Relaxed structures: SrZrO3/LaScO3 on SrZrO3(001)

Each layer is strained to the substrate's lattice, and an alloy is one ordered cell. In a superlattice, the layers' middles were held while the interfaces relaxed.

Bulk LaScO3, strained in its (001) plane, started from a⁻a⁻c⁻ tilts (LaScO3), relaxed in r2SCAN:
{"group": "C2/c", "cell": {"a": 9.846, "b": 5.812, "c": 5.812, "beta": 125.42}, "sites": [["La", "4e", 0, 0.2447, 0.75], ["O", "4e", 0, 0.1638, 0.25], ["O", "8f", 0.2101, 0.4478, 0.1585], ["Sc", "4d", 0.25, 0.25, 0.5]]}
